Relaxed structures: R-3 NaBiO3(0001) on R-3m Sb2Te3(0001)

4 cells of NaBiO3(0001) on 7 of Sb2Te3(0001), with [2-1-10] along [41-50]; the film is strained by +1.5% and +1.5% in the plane and −1.1% along its normal. The learned potential PET-MAD placed the film on the substrate, for up to three pairs of terminations. DFT then relaxed up to 6 Å on each side of the interface, with the rest of the substrate held and the rest of the film rigid, and the same atoms of each slab alone.

The interface (32 Bi, 32 Na, 96 O, 42 Sb and 63 Te atoms), relaxed in r2SCAN+rVV10:
265
Lattice="-2.141 11.1251 0 -8.5641 -7.4168 0 0 0 64" pbc="T T F"
Te -6.418 -3.708 7.129
Te -8.559 0 7.129
Te -4.277 0 7.129
Te -10.7 3.709 7.129
Te -6.418 3.709 7.129
Te -2.136 3.709 7.129
Te -4.277 7.417 7.129
Sb -8.56 -2.469 8.82
Sb -4.278 -2.469 8.82
Sb -6.419 1.239 8.82
Sb -2.137 1.239 8.82
Sb -8.56 4.948 8.82
Sb -4.278 4.948 8.82
Sb -2.137 8.656 8.82
Te -8.562 -4.942 10.793
Te -6.421 -1.234 10.793
Te -2.139 -1.234 10.793
Te -8.562 2.474 10.793
Te -4.28 2.474 10.793
Te -6.421 6.183 10.793
Te -2.139 6.183 10.793
Sb -6.423 -3.708 12.76
Sb -8.564 0 12.76
Sb -4.282 0 12.76
Sb 0 0 12.76
Sb -6.423 3.708 12.76
Sb -2.141 3.708 12.76
Sb -4.282 7.417 12.76
Te -8.564 -2.472 14.461
Te -4.282 -2.472 14.461
Te -6.423 1.236 14.461
Te -2.141 1.236 14.461
Te -8.564 4.944 14.461
Te -4.282 4.944 14.461
Te -2.141 8.653 14.461
Te -8.564 -4.945 17.49
Te -6.423 -1.236 17.49
Te -2.141 -1.236 17.49
Te -8.564 2.472 17.49
Te -4.282 2.472 17.49
Te -6.423 6.181 17.49
Te -2.141 6.181 17.49
Sb -6.423 -3.708 19.191
Sb -8.564 0 19.191
Sb -4.282 0 19.191
Sb 0 0 19.191
Sb -6.423 3.708 19.191
Sb -2.141 3.708 19.191
Sb -4.282 7.417 19.191
Te -8.564 -2.472 21.165
Te -4.282 -2.472 21.165
Te -6.423 1.236 21.165
Te -2.141 1.236 21.165
Te -8.564 4.944 21.165
Te -4.282 4.944 21.165
Te -2.141 8.653 21.165
Sb -8.564 -4.945 23.139
Sb -6.423 -1.236 23.139
Sb -2.141 -1.236 23.139
Sb -8.564 2.472 23.139
Sb -4.282 2.472 23.139
Sb -6.423 6.181 23.139
Sb -2.141 6.181 23.139
Te -6.423 -3.708 24.84
Te -8.564 0 24.84
Te -4.282 0 24.84
Te 0 0 24.84
Te -6.423 3.708 24.84
Te -2.141 3.708 24.84
Te -4.282 7.417 24.84
Te -8.564 -2.472 27.869
Te -4.282 -2.472 27.869
Te -6.423 1.236 27.869
Te -2.141 1.236 27.869
Te -8.564 4.944 27.869
Te -4.282 4.944 27.869
Te -2.141 8.653 27.869
Sb -8.564 -4.945 29.57
Sb -6.423 -1.236 29.57
Sb -2.141 -1.236 29.57
Sb -8.564 2.472 29.57
Sb -4.282 2.472 29.57
Sb -6.423 6.181 29.57
Sb -2.141 6.181 29.57
Te -6.421 -3.702 31.534
Te -8.562 -0.006 31.53
Te -4.273 -0.005 31.536
Te -0.003 0.002 31.531
Te -6.419 3.711 31.529
Te -2.141 3.706 31.541
Te -4.288 7.412 31.532
Sb -8.54 -2.504 33.513
Sb -2.177 1.239 33.517
Sb -6.41 1.262 33.491
Sb -8.589 4.952 33.505
Sb -4.265 4.978 33.519
Sb -2.141 8.633 33.492
Sb -4.285 -2.475 33.567
Te -8.567 2.468 35.139
Te -8.567 -4.974 35.218
Te -2.123 -1.263 35.208
Te -6.412 -1.209 35.201
Te -4.304 2.496 35.211
Te -6.449 6.171 35.216
Te -2.108 6.185 35.203
Na -7.415 -3.034 37.747
Na -3.123 0.663 37.742
Na -4.221 6.228 37.745
O -7.032 -5.162 38.327
O -9.458 -2.3 38.308
O -8.099 0.329 38.286
O -5.159 1.397 38.332
O -1.473 2.07 38.311
Na -8.486 2.529 38.272
O -10.586 3.288 38.286
O -6.773 3.959 38.285
O -3.821 4.093 38.309
O -2.563 7.623 38.33
O -5.743 -1.679 38.38
O -2.794 -1.457 38.384
O -6.222 7.004 38.377
Bi -6.346 0.039 39.414
Bi -2.062 3.761 39.402
Bi -7.404 5.621 39.412
Bi -3.145 9.328 39.414
Bi -8.492 -6.127 39.565
Bi -9.556 -0.572 39.562
Bi -5.268 3.147 39.565
Bi -4.205 -2.42 39.663
O -10.074 1.209 40.605
O -6.552 1.807 40.607
O -8.83 4.555 40.604
O -9.06 -4.4 40.661
O -5.418 -3.814 40.72
O -7.78 -0.926 40.675
O -4.804 -0.674 40.722
O -1.122 -0.072 40.677
O -3.489 2.779 40.663
O -5.85 4.864 40.674
O -2.199 5.488 40.662
O -4.534 8.349 40.721
Na -7.426 -3.031 41.676
Na -3.122 0.678 41.676
Na -8.485 2.524 41.719
Na -4.202 6.22 41.676
Na -6.343 0.05 42.61
Na -2.06 3.764 42.606
Na -7.407 5.62 42.609
Na -3.135 9.331 42.61
O -7.269 -4.718 43.536
O -8.943 -2.318 43.536
O -6.027 -2.069 43.536
O -2.986 -1.01 43.536
O -8.339 0.844 43.536
O -4.661 1.39 43.536
O -1.745 1.64 43.536
O -10.013 3.244 43.536
O -7.098 3.494 43.536
O -4.057 4.553 43.536
O -5.731 6.953 43.536
O -2.816 7.202 43.536
Bi -8.483 -6.125 44.533
Bi -4.202 -2.417 44.533
Bi -9.554 -0.562 44.533
Bi -5.272 3.146 44.533
Bi -7.414 -3.035 44.891
Bi -3.131 0.673 44.891
Bi -8.484 2.528 44.891
Bi -4.202 6.236 44.891
O -8.63 -4.443 45.888
O -5.587 -3.384 45.887
O -8.025 -1.278 45.887
O -4.348 -0.734 45.888
O -1.305 0.324 45.887
O -9.7 1.12 45.888
O -6.658 2.178 45.887
O -3.743 2.43 45.887
O -9.095 4.284 45.887
O -5.418 4.828 45.888
O -2.376 5.887 45.887
O -4.813 7.993 45.887
Na -6.343 0.056 46.838
Na -2.061 3.765 46.838
Na -7.413 5.619 46.838
Na -3.131 9.327 46.838
Na -8.484 -6.127 47.739
Na -4.202 -2.419 47.739
Na -9.555 -0.565 47.739
Na -5.273 3.144 47.739
O -6.802 -4.791 48.689
O -9.239 -2.687 48.69
O -6.198 -1.628 48.689
O -2.519 -1.082 48.689
O -7.872 0.772 48.689
O -4.957 1.022 48.69
O -1.916 2.08 48.689
O -10.309 2.876 48.69
O -7.269 3.935 48.689
O -3.59 4.48 48.689
O -6.027 6.584 48.69
O -2.986 7.643 48.689
Bi -7.413 -3.035 49.686
Bi -3.131 0.674 49.686
Bi -8.483 2.528 49.686
Bi -4.202 6.236 49.686
Bi -6.343 0.055 50.044
Bi -2.061 3.764 50.044
Bi -7.414 5.618 50.044
Bi -3.132 9.326 50.044
O -8.799 -4.002 51.04
O -5.884 -3.751 51.04
O -7.559 -1.352 51.041
O -4.516 -0.294 51.04
O -1.602 -0.042 51.04
O -9.869 1.56 51.04
O -6.954 1.812 51.04
O -3.277 2.356 51.041
O -8.63 4.21 51.041
O -5.587 5.269 51.04
O -2.672 5.52 51.04
O -4.348 7.919 51.041
Na -8.484 -6.124 51.991
Na -4.202 -2.416 51.991
Na -9.555 -0.562 51.991
Na -5.273 3.146 51.991
Na -7.414 -3.041 52.911
Na -3.132 0.668 52.911
Na -8.484 2.522 52.911
Na -4.202 6.23 52.911
O -7.061 -5.159 53.894
O -9.425 -2.283 53.894
O -5.751 -1.672 53.893
O -2.778 -1.45 53.894
O -8.131 0.404 53.894
O -5.143 1.425 53.894
O -1.469 2.037 53.893
O -10.495 3.279 53.894
O -6.822 3.891 53.893
O -3.849 4.112 53.894
O -6.213 6.988 53.894
O -2.54 7.599 53.893
Bi -6.343 0.053 54.988
Bi -2.061 3.761 54.988
Bi -7.414 5.615 54.988
Bi -3.132 9.324 54.988
Bi -8.484 -6.129 55.159
Bi -4.202 -2.42 55.159
Bi -9.554 -0.566 55.159
Bi -5.272 3.142 55.159
O -9.065 -4.421 56.238
O -5.39 -3.777 56.239
O -7.784 -0.918 56.239
O -4.782 -0.712 56.238
O -1.108 -0.069 56.239
O -10.135 1.142 56.238
O -6.46 1.785 56.239
O -3.502 2.79 56.239
O -8.854 4.644 56.239
O -5.853 4.85 56.238
O -2.178 5.494 56.239
O -4.572 8.353 56.239
Na -7.415 -3.04 56.9
Na -3.133 0.668 56.9
Na -8.485 2.523 56.9
Na -4.203 6.231 56.9

The strained slab of R-3 NaBiO3(0001) alone (32 Bi, 32 Na and 96 O atoms), relaxed in r2SCAN+rVV10:
160
Lattice="-2.141 11.1251 0 -8.5641 -7.4168 0 0 0 33.6" pbc="T T F"
Na -7.409 -3.033 7.186
Na -3.126 0.675 7.186
Na -8.479 2.53 7.186
Na -4.197 6.238 7.186
O -7.037 -5.154 7.854
O -9.431 -2.294 7.853
O -5.757 -1.651 7.854
O -2.755 -1.446 7.854
O -8.108 0.408 7.854
O -5.149 1.415 7.853
O -1.475 2.057 7.854
O -10.501 3.269 7.854
O -6.828 3.912 7.854
O -3.826 4.117 7.854
O -6.219 6.977 7.853
O -2.546 7.62 7.854
Bi -6.337 0.057 8.932
Bi -2.055 3.766 8.932
Bi -7.408 5.62 8.932
Bi -3.126 9.328 8.932
Bi -8.479 -6.123 9.102
Bi -4.197 -2.415 9.102
Bi -9.549 -0.561 9.102
Bi -5.267 3.147 9.102
O -9.065 -4.401 10.198
O -5.395 -3.783 10.198
O -7.765 -0.914 10.197
O -4.782 -0.693 10.198
O -1.113 -0.075 10.198
O -10.135 1.161 10.198
O -6.465 1.779 10.198
O -3.483 2.795 10.197
O -8.835 4.649 10.197
O -5.853 4.87 10.197
O -2.183 5.487 10.198
O -4.553 8.357 10.197
Na -7.409 -3.033 11.169
Na -3.126 0.676 11.169
Na -8.479 2.53 11.169
Na -4.197 6.239 11.169
Na -6.337 0.059 12.112
Na -2.055 3.767 12.112
Na -7.407 5.621 12.112
Na -3.125 9.33 12.112
O -7.262 -4.715 13.043
O -8.936 -2.315 13.043
O -6.021 -2.065 13.043
O -2.98 -1.007 13.043
O -8.333 0.848 13.043
O -4.654 1.393 13.043
O -1.739 1.643 13.043
O -10.007 3.248 13.043
O -7.091 3.497 13.043
O -4.051 4.556 13.043
O -5.725 6.956 13.043
O -2.809 7.206 13.043
Bi -8.477 -6.122 14.04
Bi -4.195 -2.413 14.04
Bi -9.548 -0.559 14.04
Bi -5.266 3.149 14.04
Bi -7.407 -3.032 14.397
Bi -3.125 0.677 14.397
Bi -8.478 2.531 14.397
Bi -4.196 6.239 14.397
O -8.623 -4.439 15.394
O -5.581 -3.381 15.393
O -8.018 -1.275 15.393
O -4.341 -0.731 15.394
O -1.299 0.328 15.393
O -9.694 1.123 15.394
O -6.651 2.182 15.393
O -3.736 2.433 15.393
O -9.089 4.287 15.393
O -5.412 4.832 15.394
O -2.369 5.89 15.393
O -4.807 7.996 15.393
Na -6.337 0.06 16.345
Na -2.055 3.768 16.345
Na -7.407 5.622 16.345
Na -3.125 9.33 16.345
Na -8.478 -6.124 17.245
Na -4.196 -2.415 17.245
Na -9.549 -0.561 17.245
Na -5.266 3.147 17.245
O -6.795 -4.787 18.196
O -9.232 -2.683 18.196
O -6.192 -1.625 18.196
O -2.513 -1.079 18.196
O -7.866 0.775 18.196
O -4.95 1.025 18.196
O -1.91 2.084 18.196
O -10.303 2.879 18.196
O -7.262 3.938 18.196
O -3.584 4.484 18.196
O -6.021 6.588 18.196
O -2.98 7.646 18.196
Bi -7.407 -3.031 19.193
Bi -3.125 0.677 19.193
Bi -8.477 2.531 19.193
Bi -4.195 6.24 19.193
Bi -6.337 0.059 19.55
Bi -2.055 3.767 19.55
Bi -7.407 5.621 19.55
Bi -3.125 9.33 19.55
O -8.792 -3.999 20.546
O -5.878 -3.747 20.547
O -7.553 -1.349 20.547
O -4.51 -0.29 20.546
O -1.595 -0.039 20.547
O -9.863 1.564 20.546
O -6.948 1.815 20.547
O -3.271 2.359 20.547
O -8.623 4.214 20.547
O -5.581 5.272 20.546
O -2.666 5.524 20.547
O -4.341 7.922 20.547
Na -8.478 -6.121 21.498
Na -4.196 -2.413 21.498
Na -9.548 -0.559 21.498
Na -5.266 3.15 21.498
Na -7.407 -3.038 22.418
Na -3.126 0.671 22.418
Na -8.478 2.525 22.418
Na -4.196 6.233 22.418
O -7.054 -5.155 23.4
O -9.419 -2.28 23.401
O -5.745 -1.668 23.399
O -2.772 -1.447 23.4
O -8.125 0.407 23.4
O -5.136 1.428 23.401
O -1.463 2.04 23.399
O -10.489 3.283 23.401
O -6.815 3.894 23.399
O -3.843 4.116 23.4
O -6.207 6.991 23.401
O -2.533 7.603 23.399
Bi -6.337 0.056 24.494
Bi -2.055 3.764 24.494
Bi -7.407 5.618 24.494
Bi -3.125 9.327 24.494
Bi -8.478 -6.125 24.665
Bi -4.196 -2.417 24.665
Bi -9.548 -0.563 24.665
Bi -5.266 3.146 24.665
O -9.058 -4.417 25.744
O -5.384 -3.774 25.746
O -7.778 -0.915 25.745
O -4.776 -0.709 25.744
O -1.102 -0.065 25.746
O -10.129 1.145 25.744
O -6.454 1.789 25.746
O -3.495 2.794 25.745
O -8.848 4.648 25.745
O -5.847 4.854 25.744
O -2.172 5.497 25.746
O -4.566 8.356 25.745
Na -7.408 -3.037 26.406
Na -3.126 0.672 26.406
Na -8.479 2.526 26.406
Na -4.197 6.234 26.406
